Relaxed crystal structures

PrNi2 (Fd-3m), relaxed in r2SCAN:
{"group": "Fd-3m", "origin": 2, "cell": {"a": 7.302}, "sites": [["Pr", "8a", 0.125, 0.125, 0.125], ["Ni", "16d", 0.5, 0.5, 0.5]]}

U2Ni2In (P4/mbm), relaxed in r2SCAN:
{"group": "P4/mbm", "cell": {"a": 7.448, "c": 3.552}, "sites": [["In", "2a", 0, 0, 0], ["Ni", "4g", 0.3742, 0.8742, 0], ["U", "4h", 0.1723, 0.6723, 0.5]]}

Pa2Ni2In (P4/mbm), relaxed in r2SCAN:
{"group": "P4/mbm", "cell": {"a": 7.475, "c": 3.486}, "sites": [["In", "2a", 0, 0, 0], ["Ni", "4g", 0.3748, 0.8748, 0], ["Pa", "4h", 0.173, 0.673, 0.5]]}

Nb6NiIn (Pm-3), relaxed in r2SCAN:
{"group": "Pm-3", "cell": {"a": 5.193}, "sites": [["Ni", "1a", 0, 0, 0], ["In", "1b", 0.5, 0.5, 0.5], ["Nb", "6f", 0.241, 0, 0.5]]}

PrPaNi2In (Cmmm), relaxed in r2SCAN:
{"group": "Cmmm", "cell": {"a": 10.519, "b": 10.964, "c": 3.589}, "sites": [["Pa", "4h", 0.1675, 0, 0.5], ["Pr", "4j", 0, 0.3292, 0.5], ["Ni", "4g", 0.3468, 0, 0], ["Ni", "4i", 0, 0.1132, 0], ["In", "4e", 0.25, 0.25, 0]]}

Pa5Ni4In (P4/m), relaxed in r2SCAN:
{"group": "P4/m", "cell": {"a": 7.671, "c": 3.273}, "sites": [["In", "1a", 0, 0, 0], ["Pa", "1c", 0.5, 0.5, 0], ["Ni", "4j", 0.3623, 0.9, 0], ["Pa", "4k", 0.1836, 0.6633, 0.5]]}

PrPa2Ni3 (Cmcm), relaxed in r2SCAN:
{"group": "Cmcm", "cell": {"a": 10.645, "b": 10.548, "c": 4.213}, "sites": [["Pr", "4c", 0, 0.1337, 0.25], ["Pa", "8g", 0.3425, 0.1468, 0.25], ["Ni", "4c", 0, 0.4301, 0.25], ["Ni", "8g", 0.2948, 0.4227, 0.25]]}

PrNi4B (P6/mmm), relaxed in r2SCAN:
{"group": "P6/mmm", "cell": {"a": 5.056, "c": 6.916}, "sites": [["Pr", "1a", 0, 0, 0], ["Pr", "1b", 0, 0, 0.5], ["Ni", "2c", "1/3", "2/3", 0], ["B", "2d", "1/3", "2/3", 0.5], ["Ni", "6i", 0.5, 0, 0.2937]]}
